Computed properties of Nb6C3N2 (C2/m)

Nb6C3N2 was modelled from Ti6C3N2 (C2/m; itself a constructed crystal) by replacing Ti by Nb.

The DFT code relaxed the cell in r2SCAN, with the DFT code's soft PAW datasets, plane waves to 500 eV, Gaussian smearing of 0.1 eV. A copy was also relaxed with the hybrid HSE06.

Computing times, on virtual CPUs of a shared AMD EPYC server
Method | k-points | One run
r2SCAN | 8×8×7 | 98 s on 1 CPU
r2SCAN+SOC | 8×8×7 | 2.1 min on 6 CPUs
HSE06 | 8×8×7 | 51 s on 8 CPUs
PBEsol+DMFT (w2dynamics) | 6×8×8 | not given
One run is the wall time to compute the 11-atom cell from scratch, at fixed geometry with those k-points, plus any analysis of its bands, orbitals and charges, which differs between methods. DMFT's k-points and times are for primitive cells, which can have fewer atoms, and one run covers its bands and all the iterations of its loop.

The formation energy's elemental references include diamond-cubic C. The resistivity is only the part that phonons cause in a perfect, ordered crystal, by the Boltzmann equation with harmonic phonons and no thermal expansion. In tests, half of 74 compounds measured 1.1 to 2 times r2SCAN's value, or 1.2 to 2.1 times PBEsol's, in part from their defects. A quarter measured more, carbides often several times as much, and a few about a third less than was computed. The mean over directions is the inverse of the mean conductivity, and is near a polycrystal's value. HSE06 tends to make a metal's bands too wide and its moments too large, so a GGA is often nearer to measurement.

The crystal is monoclinic (C2/m). Its primitive cell in JSON:
{"lattice_angstrom": [[2.7268, -4.7421, -0.0051], [2.7268, 4.7421, -0.0051], [-1.8352, 0.0, 5.0904]], "species": ["C", "C", "C", "N", "N", "Nb", "Nb", "Nb", "Nb", "Nb", "Nb"], "fractional": [[0.0, 0.0, 0.0], [0.665, 0.335, 0.0], [0.335, 0.665, 0.0], [0.8355, 0.1645, 0.5], [0.1645, 0.8355, 0.5], [0.2424, 0.2424, 0.7668], [0.7576, 0.7576, 0.2332], [0.07, 0.4152, 0.241], [0.93, 0.5848, 0.759], [0.5848, 0.93, 0.759], [0.4152, 0.07, 0.241]]}

At 0 K, r2SCAN finds no imaginary vibration in a supercell of 88 atoms.

Formation energy (eV/atom): r2SCAN gives −0.904, HSE06 gives −0.899
Volume per atom (Å³): r2SCAN gives 11.96, HSE06 gives 11.74
Resistivity from phonons at 300 K (mean over directions), in μΩ cm: r2SCAN gives 39.5

It has no band gap in r2SCAN, and the states at the Fermi level are mainly Nb d. It has none in HSE06 either. Dynamical mean-field theory (PBEsol+DMFT in w2dynamics; U = 3.1 eV and J = 0.48 eV on Nb d; a static U of 6 eV on N p) describes the paramagnet at 600 K. Such results depend on U and J, and some true Mott insulators stay metals. The paramagnet is a Fermi liquid. It has a mass enhancement of 1.1 and no large unscreened d moment.